Relaxed structures: β-Al0.25In0.25Ga1.5O3/β-AlGaO3 on β-Al0.5Ga1.5O3(001)

Each layer is strained to the substrate's lattice, and an alloy is one ordered cell. In a superlattice, the layers' middles were held while the interfaces relaxed.

A superlattice of the two layers (Al13Ga24In3O60), relaxed in r2SCAN:
100
Lattice="12.142 0 0 0 3.007 0 5.2138 0 28.1806" pbc="T T T"
O 8.063 1.504 0.486
O 1.837 0 0.711
Ga 4.521 1.504 1.107
Ga 10.816 0 1.2
O 5.503 0 1.44
O 11.82 1.504 1.488
In 7.569 0 1.832
Al 1.468 1.504 1.849
O 3.273 1.504 2.482
O 9.602 0 2.622
O 1.296 0 3.181
O 7.458 1.504 3.379
Ga 3.158 0 3.867
Ga 9.4 1.504 4.042
O 5.044 0 4.246
O 11.29 1.504 4.379
Ga 6.046 1.504 4.565
Ga 12.283 0 4.668
O 2.741 1.504 5.039
O 9.052 0 5.205
O 6.671 1.504 6.253
O 12.674 0 6.479
Ga 3.142 1.504 6.828
Ga 9.493 0 6.992
O 4.144 0 7.117
O 10.496 1.504 7.264
In 6.204 0 7.603
Al 12.286 1.504 7.613
O 1.943 1.504 8.249
O 8.25 0 8.386
O 12.101 0 8.948
O 6.109 1.504 9.141
Ga 1.816 0 9.634
Ga 8.054 1.504 9.81
O 3.708 0 9.988
O 9.945 1.504 10.138
Ga 4.697 1.504 10.316
Ga 10.941 0 10.427
O 13.522 1.504 10.8
O 7.707 0 10.968
O 5.316 1.504 12.005
O 11.345 0 12.243
Ga 13.902 1.504 12.592
Ga 8.143 0 12.748
O 2.768 0 12.854
O 9.163 1.504 13.029
In 4.814 0 13.334
Al 10.961 1.504 13.371
O 12.738 1.504 14.046
O 6.864 0 14.108
O 10.804 0 14.728
O 4.762 1.504 14.889
Al 12.619 0 15.384
Al 6.64 1.504 15.452
O 14.474 0 15.662
O 8.466 1.504 15.746
Ga 9.467 0 16.035
Ga 3.313 1.504 16.057
O 6.314 0 16.541
O 12.338 1.504 16.511
O 9.887 0 17.815
O 3.782 1.504 17.813
Ga 6.701 0 18.322
Ga 12.756 1.504 18.302
O 13.787 0 18.608
O 7.716 1.504 18.608
Al 15.631 0 18.912
Al 9.56 1.504 18.912
O 5.306 0 19.571
O 11.377 1.504 19.571
O 9.4 0 20.272
O 15.471 1.504 20.272
Al 11.218 0 20.931
Al 5.147 1.504 20.931
O 13.061 0 21.235
O 6.99 1.504 21.235
Ga 8.012 0 21.534
Ga 14.083 1.504 21.534
O 4.838 0 22.035
O 10.909 1.504 22.035
O 8.442 0 23.314
O 14.513 1.504 23.314
Ga 5.268 0 23.814
Ga 11.339 1.504 23.814
O 12.365 0 24.126
O 6.285 1.504 24.102
Al 14.226 0 24.425
Al 8.117 1.504 24.419
O 16.039 0 25.095
O 9.944 1.504 25.065
O 7.956 0 25.765
O 14.067 1.504 25.767
Al 9.761 0 26.411
Al 15.896 1.504 26.479
O 11.599 0 26.746
O 5.605 1.504 26.771
Ga 12.643 1.504 26.969
Ga 6.617 0 27.1
O 9.409 1.504 27.498
O 15.62 0 27.581
